Relaxed structures: Fm-3m Pb(100) on Pnnm Bi2O2S(021)

9 cells of Pb(100) on 2 of Bi2O2S(021), with [01-3] along [100]; the film is strained by +2.4% and −3.3% in the plane and +1.0% along its normal. The learned potential PET-MAD placed the film on the substrate, for up to three pairs of terminations. DFT then relaxed up to 6 Å on each side of the interface, with the rest of the substrate held and the rest of the film rigid, and the same atoms of each slab alone.

The interface (Bi56O56Pb45S28), relaxed in r2SCAN+rVV10:
185
Lattice="-7.741 0 0 -3.8705 -14.1764 0 0 0 48" pbc="T T F"
Bi -7.712 -8.492 6.856
Bi -3.841 -8.492 6.856
O -9.477 -9.762 7.265
O -5.607 -9.762 7.265
S -9.445 -6.518 7.494
S -5.575 -6.518 7.494
O -6.045 -2.787 7.569
O -2.175 -2.787 7.569
Bi -8.235 -3.853 8.274
Bi -4.364 -3.853 8.274
Bi -6.049 -0.734 8.467
Bi -2.179 -0.734 8.467
O -7.558 -8.884 8.966
O -3.688 -8.884 8.966
O -7.965 -1.706 9.085
O -4.095 -1.706 9.085
S -7.696 -12.391 9.168
S -3.826 -12.391 9.168
Bi -9.46 -10.182 9.366
Bi -5.589 -10.182 9.366
Bi -7.474 -6.895 10.062
Bi -3.604 -6.895 10.062
S -5.657 -4.304 10.64
S -1.787 -4.304 10.64
O -9.445 -7.879 10.735
O -5.575 -7.879 10.735
O -6.018 -0.778 10.66
O -2.147 -0.778 10.66
Bi -8.028 -1.759 11.43
Bi -4.157 -1.759 11.43
Bi -10.106 -12.684 11.636
Bi -6.235 -12.684 11.636
O -7.965 -13.913 12.321
O -4.094 -13.913 12.321
S -7.741 -10.378 12.326
S -3.87 -10.378 12.326
O -7.518 -6.842 12.332
O -3.647 -6.842 12.332
Bi -9.362 -7.904 13.015
Bi -5.491 -7.904 13.015
Bi -7.426 -4.726 13.25
Bi -3.556 -4.726 13.25
O -9.9 -12.893 13.945
O -6.029 -12.893 13.945
O -5.582 -5.787 13.934
O -1.712 -5.787 13.934
S -5.806 -2.252 13.939
S -1.935 -2.252 13.939
Bi -8.056 -13.954 14.628
Bi -4.185 -13.954 14.628
Bi -9.991 -10.776 14.863
Bi -6.12 -10.776 14.863
O -7.965 -11.838 15.546
O -4.094 -11.838 15.546
S -7.741 -8.302 15.552
S -3.87 -8.302 15.552
O -7.518 -4.767 15.557
O -3.647 -4.767 15.557
Bi -5.491 -5.828 16.241
Bi -1.621 -5.828 16.241
Bi -7.426 -2.65 16.476
Bi -3.556 -2.65 16.476
O -9.9 -10.817 17.17
O -6.029 -10.817 17.17
O -5.582 -3.712 17.159
O -1.712 -3.712 17.159
S -5.806 -0.176 17.165
S -1.935 -0.176 17.165
Bi -8.056 -11.879 17.853
Bi -4.185 -11.879 17.853
Bi -9.991 -8.7 18.089
Bi -6.12 -8.7 18.089
O -7.965 -9.762 18.772
O -4.094 -9.762 18.772
S -7.741 -6.227 18.777
S -3.871 -6.227 18.777
O -7.518 -2.691 18.783
O -3.647 -2.691 18.783
Bi -5.491 -3.753 19.466
Bi -1.621 -3.753 19.466
Bi -7.426 -0.575 19.701
Bi -3.556 -0.575 19.701
S -9.676 -12.277 20.39
S -5.806 -12.277 20.39
O -9.9 -8.742 20.396
O -6.029 -8.742 20.396
O -5.582 -1.636 20.385
O -1.712 -1.636 20.385
Bi -8.055 -9.803 21.079
Bi -4.185 -9.803 21.079
Bi -6.12 -6.625 21.314
Bi -2.25 -6.625 21.314
O -7.965 -7.687 21.997
O -4.094 -7.687 21.997
S -7.741 -4.151 22.003
S -3.87 -4.151 22.003
O -7.518 -0.616 22.008
O -3.647 -0.616 22.008
Bi -5.491 -1.677 22.691
Bi -1.621 -1.677 22.691
Bi -7.426 -12.675 22.927
Bi -3.556 -12.675 22.927
O -9.453 -13.742 23.605
O -5.593 -13.741 23.599
S -5.859 -10.152 23.567
S -9.724 -10.149 23.569
O -6.021 -6.698 23.606
O -2.135 -6.691 23.6
Bi -4.187 -7.859 24.256
Bi -8.058 -7.831 24.26
Bi -2.195 -4.656 24.549
Bi -6.055 -4.663 24.553
O -7.53 -12.666 25.233
O -3.653 -12.694 25.224
O -7.932 -5.663 25.249
O -4.055 -5.683 25.24
S -7.655 -2.086 25.297
S -3.78 -2.121 25.378
Bi -5.521 -13.758 25.883
Bi -9.438 -13.731 25.883
Bi -7.48 -10.598 26.334
Bi -3.635 -10.517 26.418
O -9.482 -11.641 26.834
S -9.837 -7.976 26.789
S -5.865 -8.011 26.785
O -5.612 -11.669 26.862
O -6.001 -4.703 26.854
O -2.111 -4.688 26.865
Bi -4.046 -6.066 27.449
Bi -7.933 -5.814 27.487
Bi -6.122 -2.668 27.682
Bi -2.308 -2.662 27.69
S -11.438 -14.014 28.348
S -7.529 -13.989 28.416
O -7.55 -10.762 28.535
O -7.904 -3.655 28.474
O -4.087 -3.531 28.509
O -3.641 -10.715 28.569
Bi -5.759 -12.074 29.104
Bi -9.489 -11.967 29.083
Pb -3.759 -9.293 30.569
Pb -8.209 -9.056 30.568
Pb -2.476 -6.269 30.813
Pb -7.793 -3.801 30.885
Pb -4.313 -3.411 30.859
Pb -6.362 -0.71 30.917
Pb -5.93 -6.663 31.087
Pb -1.926 -1.066 31.345
Pb -7.579 -12.109 31.956
Pb -10.041 -10.83 33.425
Pb -8.398 -6.586 33.487
Pb -6.726 -9.501 33.644
Pb -3.741 -7.841 33.629
Pb -4.952 -12.836 33.68
Pb -2.36 -3.471 33.726
Pb -5.495 -4.905 33.825
Pb -7.2 -1.82 33.852
Pb -4.159 -0.399 33.851
Pb -10.365 -13.637 36.117
Pb -7.354 -12.062 36.117
Pb -4.344 -10.486 36.117
Pb -9.075 -8.911 36.117
Pb -6.064 -7.336 36.117
Pb -3.054 -5.761 36.117
Pb -7.785 -4.186 36.117
Pb -4.774 -2.611 36.117
Pb -1.764 -1.035 36.117
Pb -4.994 -12.849 38.702
Pb -9.724 -11.274 38.702
Pb -6.714 -9.699 38.702
Pb -3.703 -8.124 38.702
Pb -8.434 -6.549 38.702
Pb -5.424 -4.973 38.702
Pb -2.413 -3.398 38.702
Pb -7.144 -1.823 38.702
Pb -4.134 -0.248 38.702
Pb -10.365 -13.636 41.095
Pb -7.355 -12.06 41.095
Pb -4.345 -10.485 41.095
Pb -9.075 -8.91 41.095
Pb -6.065 -7.335 41.095
Pb -3.054 -5.76 41.095
Pb -7.785 -4.185 41.095
Pb -4.775 -2.61 41.095
Pb -1.764 -1.034 41.095

The strained slab of Fm-3m Pb(100) alone (Pb45), relaxed in r2SCAN+rVV10:
45
Lattice="-7.741 0 0 -3.8705 -14.1764 0 0 0 23.04" pbc="T T F"
Pb -10.335 -13.638 6.623
Pb -7.325 -12.063 6.623
Pb -4.314 -10.488 6.623
Pb -9.045 -8.913 6.623
Pb -6.035 -7.338 6.623
Pb -3.024 -5.763 6.623
Pb -7.755 -4.188 6.623
Pb -4.744 -2.612 6.623
Pb -1.734 -1.037 6.623
Pb -4.96 -12.85 8.999
Pb -9.691 -11.275 8.999
Pb -6.681 -9.7 8.999
Pb -3.67 -8.125 8.999
Pb -8.401 -6.55 8.999
Pb -5.391 -4.975 8.999
Pb -2.38 -3.4 8.999
Pb -7.111 -1.824 8.999
Pb -4.1 -0.249 8.999
Pb -10.336 -13.637 11.513
Pb -7.326 -12.062 11.513
Pb -4.315 -10.487 11.513
Pb -9.046 -8.912 11.513
Pb -6.035 -7.337 11.513
Pb -3.025 -5.762 11.513
Pb -7.756 -4.187 11.513
Pb -4.745 -2.611 11.513
Pb -1.735 -1.036 11.513
Pb -4.965 -12.85 14.098
Pb -9.695 -11.275 14.098
Pb -6.685 -9.7 14.098
Pb -3.675 -8.125 14.098
Pb -8.405 -6.55 14.098
Pb -5.395 -4.974 14.098
Pb -2.385 -3.399 14.098
Pb -7.115 -1.824 14.098
Pb -4.105 -0.249 14.098
Pb -10.337 -13.637 16.491
Pb -7.326 -12.061 16.491
Pb -4.316 -10.486 16.491
Pb -9.046 -8.911 16.491
Pb -6.036 -7.336 16.491
Pb -3.026 -5.761 16.491
Pb -7.756 -4.186 16.491
Pb -4.746 -2.611 16.491
Pb -1.736 -1.035 16.491
